Relaxed structures from a DFT study of an adlayer of CH3O on Ni/Si-terminated NiSi(010) (axes b < a < c)

They can include metastable forms and reference structures, such as a clean host or a free molecule. Learned potentials proposed many of the starting structures, and made any amorphous part.

A slab (C11H33Ni40O11Si40), relaxed in rev-vdW-DF2 with the first 32 atoms held:
135
Lattice="11.2008 0 0 -5.6004 10.3126 0 0 0 25" pbc="T T F"
Ni 1.742 0.04 6
Ni 7.342 0.04 6
Si -0.473 0.931 6
Si 5.128 0.931 6
Ni 1.058 2.618 6
Ni 6.659 2.618 6
Si 3.273 3.509 6
Si 8.873 3.509 6
Ni 1.742 5.196 6
Ni 7.343 5.196 6
Si -0.473 6.087 6
Si 5.128 6.087 6
Ni 1.058 7.774 6
Ni 6.659 7.774 6
Si -2.328 8.666 6
Si 3.273 8.666 6
Si 2.328 1.647 7.682
Si 7.928 1.647 7.682
Ni -1.058 2.538 7.682
Ni 4.542 2.538 7.682
Si 0.473 4.225 7.682
Si 6.073 4.225 7.682
Ni -1.742 5.117 7.682
Ni 3.858 5.117 7.682
Si -3.273 6.803 7.682
Si 2.328 6.803 7.682
Ni -1.058 7.695 7.682
Ni 4.542 7.695 7.682
Si 0.473 9.382 7.682
Si 6.073 9.382 7.682
Ni -1.742 10.273 7.682
Ni 3.858 10.273 7.682
Si 5.161 0.944 9.34
Si 3.243 3.521 9.317
Si 8.869 3.533 9.326
Ni 7.324 5.239 9.327
Si -2.353 8.687 9.315
Ni 1.724 0.031 9.389
Ni 7.391 0.011 9.357
Si -0.483 0.911 9.38
Ni 1.023 2.633 9.364
Ni 6.658 2.648 9.365
Ni 1.711 5.206 9.369
Si -0.496 6.068 9.353
Si 5.083 6.19 9.415
Ni 1.091 7.765 9.365
Ni 6.666 7.793 9.361
Si 3.384 8.663 9.453
Si 8.051 1.627 10.913
Si 2.406 1.67 10.93
Si 5.955 4.318 10.891
Ni -1.069 7.673 10.872
Si 0.416 9.359 10.945
Ni 4.486 2.571 11.036
Si 0.294 4.301 10.97
Ni -1.827 5.049 11.016
Ni 3.846 5.086 10.968
Si 2.436 6.845 10.955
Si -3.194 6.864 11.05
Ni -1.666 10.291 11.024
Ni -1.073 2.514 11.061
Si 6.054 9.291 11.086
Ni 3.924 10.222 11.161
Ni 4.499 7.622 11.594
Ni 6.633 2.663 12.211
Ni 1.103 2.746 12.336
Ni 1.717 5.26 12.337
Ni 1.88 0.089 12.374
Ni 7.226 0.166 12.352
Ni 7.292 5.221 12.433
Ni 0.988 7.704 12.428
Si -2.194 8.686 12.634
Si -0.217 0.948 12.651
Si 5.156 1.024 12.698
Si 8.713 3.431 12.656
Si 3.181 3.581 12.653
Ni 6.895 7.903 12.654
Si 2.991 8.796 12.846
O 5.887 5.356 13.798
Si 4.957 6.811 13.753
Si 0.483 6.014 13.969
O -1.064 5.462 14.072
O -1.356 8.367 14.071
O 4.521 0.909 14.244
O 9.134 3.027 14.228
O 3.742 3.513 14.217
O 10.659 0.734 14.276
O 3.198 9.013 14.499
H 7.386 1.974 14.631
H -2.864 6.255 14.637
O 6.127 7.739 14.595
H 1.195 9.491 14.825
H 6.809 3.939 14.948
O 3.803 6.41 14.886
C 8.358 2.212 15.09
H 0.038 2.535 15.148
H 1.892 3.849 15.104
C 6.16 4.802 15.095
C -1.998 5.746 15.094
H 1.276 1.237 15.157
H 8.885 1.267 15.265
C 0.199 1.45 15.251
C 2.887 3.444 15.338
H -2.282 9.791 15.286
C -1.81 8.804 15.353
C 2.079 9.127 15.375
C 5.111 1.295 15.476
H 5.35 2.364 15.482
H 5.22 4.487 15.55
H -4.36 9.444 15.483
H -2.321 4.805 15.554
O 0.947 6.161 15.568
H 6.017 0.716 15.694
H 2.777 2.401 15.669
H 6.664 5.542 15.735
C 6.084 8.679 15.67
H 5.102 9.158 15.723
H -2.532 8.095 15.774
H 1.824 8.154 15.812
H -1.578 6.396 15.868
H -0.935 8.865 16.018
H 8.198 2.736 16.052
H 3.325 4.032 16.16
H 2.339 9.842 16.175
H -0.144 1.13 16.25
H 4.383 1.096 16.279
C 3.877 6.652 16.282
H -0.124 4.546 16.396
H 3.79 7.72 16.517
H 6.319 8.156 16.614
C 0.52 5.391 16.686
H 4.817 6.283 16.723
H 3.04 6.131 16.759
H 1.404 4.987 17.205
H -0.032 6.032 17.393

A slab (C11H33Ni40O11Si40), relaxed in rev-vdW-DF2 with the first 32 atoms held:
135
Lattice="11.2008 0 0 -5.6004 10.3126 0 0 0 25" pbc="T T F"
Ni 1.742 0.04 6
Ni 7.342 0.04 6
Si -0.473 0.931 6
Si 5.128 0.931 6
Ni 1.058 2.618 6
Ni 6.659 2.618 6
Si 3.273 3.509 6
Si 8.873 3.509 6
Ni 1.742 5.196 6
Ni 7.343 5.196 6
Si -0.473 6.087 6
Si 5.128 6.087 6
Ni 1.058 7.774 6
Ni 6.659 7.774 6
Si -2.328 8.666 6
Si 3.273 8.666 6
Si 2.328 1.647 7.682
Si 7.928 1.647 7.682
Ni -1.058 2.538 7.682
Ni 4.542 2.538 7.682
Si 0.473 4.225 7.682
Si 6.073 4.225 7.682
Ni -1.742 5.117 7.682
Ni 3.858 5.117 7.682
Si -3.273 6.803 7.682
Si 2.328 6.803 7.682
Ni -1.058 7.695 7.682
Ni 4.542 7.695 7.682
Si 0.473 9.382 7.682
Si 6.073 9.382 7.682
Ni -1.742 10.273 7.682
Ni 3.858 10.273 7.682
Si 5.178 0.957 9.322
Si 3.243 3.532 9.32
Si 8.872 3.528 9.327
Ni 7.321 5.233 9.331
Si -0.473 6.039 9.331
Ni 1.103 7.767 9.344
Si -2.386 8.699 9.274
Ni 1.713 0.041 9.392
Ni 7.403 0.013 9.36
Si -0.486 0.911 9.379
Ni 1.024 2.634 9.367
Ni 6.664 2.655 9.372
Ni 1.713 5.215 9.38
Si 5.072 6.183 9.418
Ni 6.654 7.79 9.376
Si 3.377 8.646 9.456
Ni -1.051 7.689 10.744
Si 8.048 1.621 10.93
Si 2.404 1.673 10.936
Si 5.937 4.322 10.897
Si 0.436 9.356 10.936
Ni 4.481 2.581 11.036
Si 0.297 4.294 10.976
Ni -1.815 5.039 11.01
Ni 3.819 5.11 10.988
Si -3.163 6.849 11.021
Si 2.363 6.888 11.044
Ni -1.658 10.303 10.973
Ni -1.072 2.504 11.062
Si 6.063 9.293 11.108
Ni 3.925 10.221 11.16
Ni 4.51 7.616 11.548
Ni 6.63 2.661 12.222
Ni 1.092 2.738 12.343
Ni 1.905 0.082 12.383
Ni 7.219 0.162 12.381
Ni 7.304 5.218 12.412
Ni 1.69 5.256 12.371
Si -2.149 8.688 12.527
Ni 0.906 7.755 12.577
Ni -4.237 7.878 12.647
Si -0.213 0.934 12.665
Si 5.133 1.026 12.679
Si 8.717 3.429 12.657
Si 3.167 3.589 12.651
Si 3.009 8.795 12.811
O 5.867 5.339 13.739
Si 4.959 6.813 13.737
O -0.939 8.296 13.693
Si 0.495 5.928 14.041
O 4.434 0.874 14.209
O 9.186 3.055 14.225
O 3.689 3.49 14.225
O -1.091 5.542 14.182
O 10.675 0.73 14.3
O 3.447 8.906 14.429
O 6.189 7.699 14.545
H 7.504 1.935 14.71
H -2.846 6.463 14.719
H 6.71 3.85 14.852
O 3.854 6.359 14.906
C 6.112 4.745 15.023
H 1.778 9.976 15.023
H 1.349 1.24 15.057
H 1.816 3.773 15.076
C -2.089 5.785 15.15
C -0.96 8.62 15.09
C 0.278 1.419 15.245
C 8.437 2.308 15.164
H 0.082 2.503 15.206
C 2.837 3.475 15.349
H -0.175 9.342 15.299
C 5.029 1.29 15.43
H -2.551 4.83 15.404
H -1.937 9.035 15.374
C 2.495 9.243 15.424
H -4.039 9.293 15.387
H 9.025 1.444 15.487
H 5.141 2.378 15.465
H 5.159 4.467 15.471
H 6.018 0.836 15.589
O 1.01 6.089 15.626
C 6.33 8.614 15.624
H 6.647 5.446 15.68
H -0.749 7.722 15.675
H 5.42 9.21 15.745
H 2.805 2.466 15.787
H 1.946 8.351 15.762
H 8.195 2.932 16.046
H 3.22 4.181 16.101
H -1.706 6.233 16.076
H 0.026 1.049 16.255
H 4.373 0.967 16.255
C 3.939 6.658 16.288
H 3.025 9.699 16.278
H -0.14 4.552 16.495
H 4.144 7.718 16.477
H 6.562 8.057 16.549
H 2.973 6.414 16.745
C 0.55 5.369 16.763
H 4.73 6.069 16.788
H 1.415 4.933 17.288
H 0.036 6.053 17.46

A slab (C11H33Ni40O11Si40), relaxed in rev-vdW-DF2 with the first 32 atoms held:
135
Lattice="11.2008 0 0 -5.6004 10.3126 0 0 0 25" pbc="T T F"
Ni 1.742 0.04 6
Ni 7.342 0.04 6
Si -0.473 0.931 6
Si 5.128 0.931 6
Ni 1.058 2.618 6
Ni 6.659 2.618 6
Si 3.273 3.509 6
Si 8.873 3.509 6
Ni 1.742 5.196 6
Ni 7.343 5.196 6
Si -0.473 6.087 6
Si 5.128 6.087 6
Ni 1.058 7.774 6
Ni 6.659 7.774 6
Si -2.328 8.666 6
Si 3.273 8.666 6
Si 2.328 1.647 7.682
Si 7.928 1.647 7.682
Ni -1.058 2.538 7.682
Ni 4.542 2.538 7.682
Si 0.473 4.225 7.682
Si 6.073 4.225 7.682
Ni -1.742 5.117 7.682
Ni 3.858 5.117 7.682
Si -3.273 6.803 7.682
Si 2.328 6.803 7.682
Ni -1.058 7.695 7.682
Ni 4.542 7.695 7.682
Si 0.473 9.382 7.682
Si 6.073 9.382 7.682
Ni -1.742 10.273 7.682
Ni 3.858 10.273 7.682
Si 5.161 0.944 9.34
Si 3.243 3.521 9.317
Si 8.869 3.533 9.326
Ni 7.324 5.239 9.327
Si -2.353 8.687 9.314
Ni 1.723 0.031 9.389
Ni 7.391 0.011 9.357
Si -0.483 0.911 9.381
Ni 1.023 2.633 9.364
Ni 6.658 2.648 9.365
Ni 1.711 5.206 9.369
Si -0.496 6.068 9.352
Si 5.083 6.19 9.415
Ni 1.091 7.765 9.365
Ni 6.666 7.793 9.361
Si 3.384 8.663 9.453
Si 8.051 1.627 10.913
Si 2.406 1.67 10.93
Si 5.955 4.318 10.891
Ni -1.069 7.673 10.871
Si 0.416 9.358 10.945
Ni 4.486 2.571 11.035
Si 0.293 4.3 10.969
Ni -1.827 5.049 11.016
Ni 3.846 5.087 10.968
Si 2.436 6.846 10.955
Si -3.194 6.864 11.049
Ni -1.666 10.29 11.024
Ni -1.072 2.513 11.061
Si 6.054 9.291 11.086
Ni 3.924 10.221 11.162
Ni 4.499 7.622 11.595
Ni 6.632 2.663 12.21
Ni 1.103 2.746 12.337
Ni 1.717 5.26 12.335
Ni 1.88 0.088 12.375
Ni 7.225 0.165 12.352
Ni 7.291 5.222 12.433
Ni 0.987 7.703 12.428
Si -2.194 8.685 12.633
Si -0.216 0.948 12.652
Si 5.154 1.024 12.698
Si 8.713 3.431 12.654
Si 3.181 3.581 12.653
Ni 6.895 7.903 12.654
Si 2.989 8.795 12.847
O 5.888 5.355 13.8
Si 4.959 6.811 13.753
Si 0.483 6.012 13.968
O -1.063 5.456 14.073
O -1.355 8.364 14.069
O 4.518 0.908 14.244
O 9.131 3.025 14.226
O 3.742 3.514 14.217
O 10.658 0.735 14.276
O 3.195 9.014 14.5
H 7.373 1.988 14.629
H -2.863 6.249 14.637
O 6.129 7.739 14.596
H 1.189 9.485 14.826
O 3.803 6.412 14.886
H 6.809 3.939 14.952
C 8.352 2.207 15.083
H 0.032 2.537 15.148
H 1.891 3.848 15.102
C 6.161 4.802 15.097
C -1.998 5.741 15.094
H 1.268 1.238 15.171
H 8.868 1.254 15.24
C 0.191 1.452 15.255
C 2.886 3.443 15.336
H -2.28 9.787 15.286
C -1.811 8.799 15.351
C 2.074 9.124 15.376
C 5.108 1.293 15.475
H 5.343 2.363 15.485
H -4.362 9.448 15.478
H 5.221 4.487 15.552
H -2.32 4.8 15.555
O 0.947 6.159 15.567
H 6.017 0.718 15.69
H 2.776 2.4 15.665
H 6.664 5.542 15.737
C 6.084 8.681 15.669
H 5.101 9.159 15.721
H -2.537 8.091 15.768
H 1.822 8.15 15.813
H -1.578 6.392 15.867
H -0.937 8.855 16.019
H 8.206 2.72 16.053
H 3.323 4.029 16.16
H 2.331 9.839 16.176
H -0.161 1.136 16.252
H 4.383 1.088 16.279
C 3.879 6.654 16.283
H -0.121 4.545 16.398
H 3.788 7.722 16.518
H 6.321 8.162 16.614
C 0.522 5.391 16.686
H 4.823 6.29 16.722
H 3.046 6.128 16.762
H 1.406 4.989 17.206
H -0.031 6.033 17.393

A slab (C11H33Ni40O11Si40), relaxed in rev-vdW-DF2 with the first 32 atoms held:
135
Lattice="11.2008 0 0 -5.6004 10.3126 0 0 0 25" pbc="T T F"
Ni 1.742 0.04 6
Ni 7.342 0.04 6
Si -0.473 0.931 6
Si 5.128 0.931 6
Ni 1.058 2.618 6
Ni 6.659 2.618 6
Si 3.273 3.509 6
Si 8.873 3.509 6
Ni 1.742 5.196 6
Ni 7.343 5.196 6
Si -0.473 6.087 6
Si 5.128 6.087 6
Ni 1.058 7.774 6
Ni 6.659 7.774 6
Si -2.328 8.666 6
Si 3.273 8.666 6
Si 2.328 1.647 7.682
Si 7.928 1.647 7.682
Ni -1.058 2.538 7.682
Ni 4.542 2.538 7.682
Si 0.473 4.225 7.682
Si 6.073 4.225 7.682
Ni -1.742 5.117 7.682
Ni 3.858 5.117 7.682
Si -3.273 6.803 7.682
Si 2.328 6.803 7.682
Ni -1.058 7.695 7.682
Ni 4.542 7.695 7.682
Si 0.473 9.382 7.682
Si 6.073 9.382 7.682
Ni -1.742 10.273 7.682
Ni 3.858 10.273 7.682
Si 5.161 0.944 9.34
Si 3.243 3.52 9.317
Si 8.869 3.533 9.325
Ni 7.324 5.239 9.327
Si -2.353 8.687 9.315
Ni 1.723 0.031 9.389
Ni 7.391 0.011 9.357
Si -0.483 0.911 9.381
Ni 1.023 2.633 9.364
Ni 6.658 2.648 9.365
Ni 1.711 5.205 9.369
Si -0.496 6.068 9.353
Si 5.083 6.19 9.415
Ni 1.09 7.765 9.365
Ni 6.666 7.793 9.361
Si 3.384 8.663 9.454
Si 8.051 1.627 10.913
Si 2.406 1.67 10.93
Si 5.955 4.317 10.891
Ni -1.071 7.673 10.873
Si 0.415 9.358 10.945
Ni 4.486 2.571 11.034
Si 0.293 4.3 10.969
Ni -1.828 5.05 11.015
Ni 3.846 5.086 10.968
Si 2.435 6.845 10.955
Ni -1.667 10.291 11.025
Ni -1.072 2.513 11.06
Si -3.196 6.865 11.051
Si 6.054 9.291 11.086
Ni 3.924 10.221 11.163
Ni 4.498 7.621 11.594
Ni 6.632 2.662 12.21
Ni 7.226 0.164 12.35
Ni 1.102 2.746 12.338
Ni 1.717 5.259 12.336
Ni 1.879 0.09 12.376
Ni 7.29 5.221 12.434
Ni 0.985 7.702 12.425
Si -2.196 8.686 12.634
Si -0.217 0.948 12.654
Si 5.156 1.023 12.699
Si 8.713 3.432 12.652
Si 3.181 3.58 12.652
Ni 6.893 7.905 12.656
Si 2.988 8.793 12.846
O 5.888 5.356 13.801
Si 4.953 6.809 13.751
Si 0.479 6.01 13.965
O -1.07 5.461 14.067
O -1.361 8.368 14.073
O 4.523 0.907 14.245
O 9.131 3.026 14.224
O 3.745 3.512 14.214
O 10.653 0.728 14.276
O 3.19 9.008 14.5
H 7.352 2.027 14.632
H -2.869 6.254 14.633
O 6.116 7.744 14.594
H 1.185 9.485 14.824
O 3.795 6.403 14.879
H 6.825 3.957 14.963
C 8.345 2.207 15.073
H 0.037 2.532 15.14
H 1.898 3.85 15.108
C 6.162 4.81 15.101
C -2.003 5.747 15.089
H 1.249 1.213 15.208
H 8.837 1.235 15.195
C 0.174 1.446 15.263
C 2.887 3.427 15.332
H -2.299 9.793 15.279
C -1.824 8.807 15.351
C 2.067 9.118 15.374
C 5.111 1.292 15.478
H 5.342 2.363 15.489
H -4.376 9.438 15.504
H 2.764 2.378 15.637
H 5.223 4.482 15.551
H -2.324 4.807 15.553
O 0.941 6.15 15.565
H 6.022 0.721 15.692
H 6.65 5.559 15.743
C 6.068 8.67 15.68
H 5.085 9.148 15.736
H -2.547 8.097 15.77
H 1.811 8.143 15.807
H -1.582 6.401 15.86
H -0.953 8.872 16.022
H 8.231 2.698 16.058
H 3.333 3.988 16.169
H 2.326 9.829 16.178
H -0.207 1.147 16.255
H 4.386 1.084 16.281
C 3.862 6.637 16.278
H -0.135 4.536 16.387
H 3.764 7.703 16.519
H 6.301 8.137 16.619
C 0.509 5.38 16.68
H 3.028 6.104 16.748
H 4.804 6.274 16.72
H 1.391 4.973 17.202
H -0.044 6.02 17.387

A slab (C12H36Ni40O12Si40), relaxed in rev-vdW-DF2 with the first 32 atoms held:
140
Lattice="11.2008 0 0 -5.6004 10.3126 0 0 0 25" pbc="T T F"
Ni 1.742 0.04 6
Ni 7.342 0.04 6
Si -0.473 0.931 6
Si 5.128 0.931 6
Ni 1.058 2.618 6
Ni 6.659 2.618 6
Si 3.273 3.509 6
Si 8.873 3.509 6
Ni 1.742 5.196 6
Ni 7.343 5.196 6
Si -0.473 6.087 6
Si 5.128 6.087 6
Ni 1.058 7.774 6
Ni 6.659 7.774 6
Si -2.328 8.666 6
Si 3.273 8.666 6
Si 2.328 1.647 7.682
Si 7.928 1.647 7.682
Ni -1.058 2.538 7.682
Ni 4.542 2.538 7.682
Si 0.473 4.225 7.682
Si 6.073 4.225 7.682
Ni -1.742 5.117 7.682
Ni 3.858 5.117 7.682
Si -3.273 6.803 7.682
Si 2.328 6.803 7.682
Ni -1.058 7.695 7.682
Ni 4.542 7.695 7.682
Si 0.473 9.382 7.682
Si 6.073 9.382 7.682
Ni -1.742 10.273 7.682
Ni 3.858 10.273 7.682
Si -0.431 0.966 9.317
Si 8.861 3.539 9.324
Ni 7.32 5.214 9.313
Ni 1.023 7.766 9.326
Ni 6.672 7.753 9.333
Ni 1.776 0.002 9.373
Ni 7.337 0.011 9.417
Si 5.149 0.922 9.363
Ni 1.072 2.675 9.372
Ni 6.644 2.661 9.374
Si 3.296 3.575 9.352
Ni 1.738 5.25 9.351
Si -0.527 6.142 9.406
Si 5.08 6.093 9.372
Si -2.256 8.622 9.426
Si 3.249 8.618 9.386
Si 2.51 1.658 10.869
Si 8.029 1.689 10.915
Si 5.898 9.339 10.897
Ni 3.884 10.289 10.923
Ni -1.062 2.597 11.02
Ni 4.575 2.564 11.031
Si 0.436 4.349 10.987
Si 6.022 4.362 11.032
Ni -1.752 5.073 11.043
Si -3.221 6.767 10.969
Ni 4.457 7.573 11.033
Si 2.245 6.906 11.117
Si 0.439 9.244 11.052
Ni -1.67 10.209 11.081
Ni 3.832 5.129 11.164
Ni -1.068 7.565 11.389
Ni 1.673 0.131 12.202
Ni 1.101 2.627 12.247
Ni 7.461 0.052 12.305
Ni 6.679 2.679 12.323
Ni 6.607 7.811 12.282
Si -0.401 0.941 12.563
Si 5.353 0.882 12.647
Si 3.171 3.389 12.646
Si 8.757 3.471 12.625
Ni 1.731 5.191 12.627
Ni 7.357 5.288 12.626
Si -2.573 8.77 12.704
Ni 1.197 7.942 12.806
Si 4.476 6.512 13.074
Si -0.826 6.606 13.452
O 0.091 5.186 13.794
Si 2.894 9.203 13.816
O 5.836 5.853 13.938
O 3.209 5.877 14.09
O 4.28 8.136 14.134
O 4.848 0.612 14.224
O 10.377 0.706 14.209
O 3.864 3.144 14.155
O 9.265 3.215 14.202
O -2.303 6.106 14.165
H 6.261 8.665 14.341
O -2.394 8.73 14.385
O 0.042 7.581 14.565
H 2.037 0.096 14.709
H 0.78 1.907 14.734
H 7.321 2.797 14.786
C 5.394 8.456 14.986
C 8.356 2.667 15.134
C -0.051 1.357 15.208
H 8.522 1.587 15.237
H 0.593 3.796 15.202
H 6.576 4.387 15.175
H 4.815 4.579 15.217
C 0.112 4.771 15.166
C 5.761 5.111 15.174
C 3.159 2.869 15.347
C -2.98 9.655 15.264
H 6.582 0.693 15.368
C 5.556 1.073 15.361
H 2.946 1.798 15.43
H 5.569 2.172 15.398
H 2.221 3.428 15.401
O 2.552 9.609 15.402
H -0.909 4.643 15.526
C 2.966 6.244 15.452
C -2.654 6.254 15.537
H 2.164 6.99 15.499
H -3.508 6.937 15.626
H 5.608 7.605 15.642
H 5.155 9.328 15.583
H -0.669 2.061 15.777
H 0.65 5.49 15.79
H -2.209 10.171 15.848
H 0.379 0.623 15.911
H 8.274 5.272 15.945
H 3.859 6.654 15.936
C -0.038 8.106 15.884
H 2.674 5.346 16.009
H 5.879 5.781 16.04
H 0.674 8.928 15.959
H -3.644 9.129 15.978
H 8.483 3.162 16.117
H -1.831 6.651 16.136
H -1.042 8.482 16.092
H 3.783 3.164 16.209
H 5.039 0.71 16.267
H 0.223 7.33 16.63
C 3.021 9.539 16.727
H 3.789 10.308 16.918
H 3.439 8.55 16.977
H 2.172 9.733 17.406

A slab (C12H36Ni40O12Si40), relaxed in rev-vdW-DF2 with the first 32 atoms held:
140
Lattice="11.2008 0 0 -5.6004 10.3126 0 0 0 25" pbc="T T F"
Ni 1.742 0.04 6
Ni 7.342 0.04 6
Si -0.473 0.931 6
Si 5.128 0.931 6
Ni 1.058 2.618 6
Ni 6.659 2.618 6
Si 3.273 3.509 6
Si 8.873 3.509 6
Ni 1.742 5.196 6
Ni 7.343 5.196 6
Si -0.473 6.087 6
Si 5.128 6.087 6
Ni 1.058 7.774 6
Ni 6.659 7.774 6
Si -2.328 8.666 6
Si 3.273 8.666 6
Si 2.328 1.647 7.682
Si 7.928 1.647 7.682
Ni -1.058 2.538 7.682
Ni 4.542 2.538 7.682
Si 0.473 4.225 7.682
Si 6.073 4.225 7.682
Ni -1.742 5.117 7.682
Ni 3.858 5.117 7.682
Si -3.273 6.803 7.682
Si 2.328 6.803 7.682
Ni -1.058 7.695 7.682
Ni 4.542 7.695 7.682
Si 0.473 9.382 7.682
Si 6.073 9.382 7.682
Ni -1.742 10.273 7.682
Ni 3.858 10.273 7.682
Si -0.405 0.975 9.286
Si 8.842 3.533 9.318
Ni 7.318 5.218 9.315
Ni 1.017 7.772 9.31
Ni 6.681 7.756 9.339
Ni 1.788 0.003 9.379
Ni 7.326 0.004 9.417
Si 5.142 0.916 9.369
Ni 1.082 2.68 9.38
Ni 6.639 2.652 9.382
Si 3.303 3.572 9.358
Ni 1.734 5.249 9.351
Si -0.534 6.149 9.411
Si 5.083 6.102 9.371
Si -2.239 8.622 9.441
Si 3.241 8.605 9.363
Ni 3.879 10.292 10.832
Si 2.517 1.65 10.889
Si 8.001 1.66 10.945
Si 5.901 9.341 10.887
Ni -1.083 2.603 10.996
Si 0.425 4.348 10.982
Si 6.009 4.359 11.02
Ni -1.76 5.073 11.04
Si -3.218 6.772 10.981
Ni 4.45 7.595 11.037
Ni 4.58 2.557 11.054
Ni 3.832 5.135 11.142
Si 2.245 6.919 11.085
Si 0.475 9.228 11.095
Ni -1.652 10.2 11.107
Ni -1.068 7.556 11.424
Ni 1.675 0.115 12.22
Ni 1.084 2.623 12.241
Ni 6.685 2.703 12.342
Ni 6.613 7.827 12.292
Ni 7.526 0.007 12.389
Si -0.392 0.941 12.445
Si 5.406 0.877 12.643
Si 3.157 3.408 12.64
Si 8.754 3.494 12.616
Ni 1.736 5.213 12.585
Ni 7.326 5.29 12.613
Si -2.56 8.769 12.746
Ni 1.252 7.935 12.793
Si 4.502 6.626 13.077
Si -0.789 6.636 13.506
O 0.149 5.22 13.811
O 5.814 5.873 13.937
O 3.183 6.037 14.026
Si 3.194 9.573 14.026
O 10.15 0.563 14.089
O 4.892 0.675 14.231
O 3.726 3.204 14.215
O 9.313 3.219 14.175
O -2.217 6.128 14.295
O 4.371 8.251 14.256
O -2.353 8.744 14.428
H 6.233 9.124 14.436
O 0.144 7.618 14.566
H 2.283 0.227 14.782
H 1.955 2.377 14.908
H 7.383 3.087 14.913
H -0.229 2.204 15.025
C 5.544 8.528 15.045
C -0.371 1.143 15.239
C 8.413 2.832 15.189
H 0.948 3.971 15.221
H 4.85 4.54 15.213
C 0.228 4.787 15.176
C 5.737 5.177 15.199
H 6.678 0.876 15.274
C 5.634 1.196 15.319
H 8.432 1.747 15.341
H 5.579 2.295 15.339
C 2.936 2.715 15.278
H 6.628 4.561 15.281
H 6.035 7.587 15.296
C -2.838 9.709 15.323
H 0.587 0.649 15.405
C 2.971 6.301 15.415
H -0.751 4.422 15.492
H 2.163 7.032 15.523
O 2.735 9.791 15.63
C -2.5 6.265 15.681
H 3.434 1.865 15.752
H 0.556 5.601 15.834
H -3.252 7.051 15.839
C 0.066 8.223 15.849
H 0.652 9.143 15.826
H 2.697 5.365 15.913
H 3.868 6.693 15.902
H -2.018 10.123 15.922
H 2.794 3.493 16.049
H 5.731 5.888 16.042
H 5.264 9.053 15.965
H -3.558 9.248 16.026
H 10.183 1.022 16.112
H 8.686 3.325 16.142
H 8.312 5.315 16.066
H -0.966 8.452 16.113
H 5.202 0.812 16.261
H -1.611 6.519 16.27
H 0.488 7.548 16.62
H 3.309 8.341 17.029
C 3.001 9.395 16.956
H 3.789 10.017 17.417
H 2.082 9.524 17.552

A slab (C12H36Ni40O12Si40), relaxed in rev-vdW-DF2 with the first 32 atoms held:
140
Lattice="11.2008 0 0 -5.6004 10.3126 0 0 0 25" pbc="T T F"
Ni 1.742 0.04 6
Ni 7.342 0.04 6
Si -0.473 0.931 6
Si 5.128 0.931 6
Ni 1.058 2.618 6
Ni 6.659 2.618 6
Si 3.273 3.509 6
Si 8.873 3.509 6
Ni 1.742 5.196 6
Ni 7.343 5.196 6
Si -0.473 6.087 6
Si 5.128 6.087 6
Ni 1.058 7.774 6
Ni 6.659 7.774 6
Si -2.328 8.666 6
Si 3.273 8.666 6
Si 2.328 1.647 7.682
Si 7.928 1.647 7.682
Ni -1.058 2.538 7.682
Ni 4.542 2.538 7.682
Si 0.473 4.225 7.682
Si 6.073 4.225 7.682
Ni -1.742 5.117 7.682
Ni 3.858 5.117 7.682
Si -3.273 6.803 7.682
Si 2.328 6.803 7.682
Ni -1.058 7.695 7.682
Ni 4.542 7.695 7.682
Si 0.473 9.382 7.682
Si 6.073 9.382 7.682
Ni -1.742 10.273 7.682
Ni 3.858 10.273 7.682
Si -0.432 0.966 9.318
Si 8.86 3.539 9.324
Ni 7.32 5.214 9.313
Ni 1.022 7.765 9.326
Ni 6.672 7.753 9.333
Ni 1.775 0.002 9.372
Ni 7.337 0.011 9.417
Si 5.149 0.922 9.362
Ni 1.071 2.675 9.372
Ni 6.644 2.661 9.374
Si 3.295 3.575 9.351
Ni 1.738 5.25 9.351
Si -0.527 6.141 9.406
Si 5.08 6.094 9.373
Si -2.256 8.622 9.426
Si 3.249 8.617 9.387
Si 2.509 1.657 10.869
Si 8.029 1.689 10.916
Si 5.897 9.339 10.897
Ni 3.883 10.289 10.923
Ni -1.063 2.597 11.02
Ni 4.575 2.563 11.029
Si 0.436 4.35 10.989
Si 6.022 4.361 11.032
Ni -1.753 5.073 11.043
Si -3.221 6.768 10.968
Ni 4.456 7.573 11.035
Si 2.244 6.905 11.118
Si 0.44 9.245 11.053
Ni -1.669 10.209 11.082
Ni 3.831 5.128 11.162
Ni -1.068 7.565 11.388
Ni 1.672 0.132 12.202
Ni 1.1 2.627 12.246
Ni 7.461 0.051 12.306
Ni 6.678 2.679 12.323
Ni 6.606 7.81 12.281
Si -0.403 0.941 12.563
Si 5.354 0.88 12.649
Si 3.171 3.387 12.643
Si 8.755 3.471 12.625
Ni 1.73 5.19 12.63
Ni 7.355 5.289 12.625
Si -2.575 8.77 12.701
Ni 1.196 7.941 12.807
Si 4.474 6.511 13.075
Si -0.828 6.606 13.452
O 0.088 5.187 13.8
Si 2.893 9.201 13.818
O 5.834 5.852 13.937
O 3.207 5.87 14.088
O 4.275 8.129 14.138
O 4.849 0.608 14.225
O 10.375 0.71 14.209
O 3.863 3.138 14.151
O 9.259 3.219 14.204
O -2.307 6.109 14.163
H 6.273 8.593 14.346
O -2.396 8.732 14.383
O 0.038 7.585 14.563
H 2.015 0.085 14.699
H 0.773 1.92 14.73
H 7.315 2.789 14.778
C 5.391 8.443 14.989
C 8.349 2.667 15.133
C -0.054 1.366 15.207
H 8.521 1.588 15.24
H 0.587 3.807 15.222
H 6.587 4.393 15.174
H 4.824 4.562 15.208
C 0.103 4.779 15.175
C 5.763 5.106 15.171
C 3.153 2.867 15.34
C -2.992 9.654 15.257
H 6.579 0.689 15.377
C 5.552 1.069 15.366
H 2.943 1.796 15.428
H 5.564 2.167 15.405
H 2.212 3.422 15.384
O 2.558 9.61 15.405
H -0.921 4.65 15.529
C 2.961 6.234 15.45
C -2.663 6.264 15.533
H 2.162 6.984 15.497
H 5.179 9.349 15.544
H -3.528 6.933 15.613
H 5.568 7.613 15.685
H -0.675 2.067 15.776
H 0.634 5.504 15.799
H -2.225 10.184 15.835
H 0.382 0.636 15.91
H 3.854 6.636 15.939
C -0.039 8.109 15.883
H 2.662 5.335 16.003
H 8.281 5.282 15.951
H 5.869 5.776 16.038
H 0.691 8.915 15.963
H -3.647 9.125 15.976
H 8.467 3.166 16.115
H -1.848 6.682 16.129
H -1.036 8.508 16.085
H 3.77 3.17 16.205
H 5.033 0.703 16.269
H 0.2 7.328 16.63
C 3.035 9.529 16.727
H 3.803 10.299 16.919
H 3.457 8.539 16.966
H 2.19 9.715 17.413
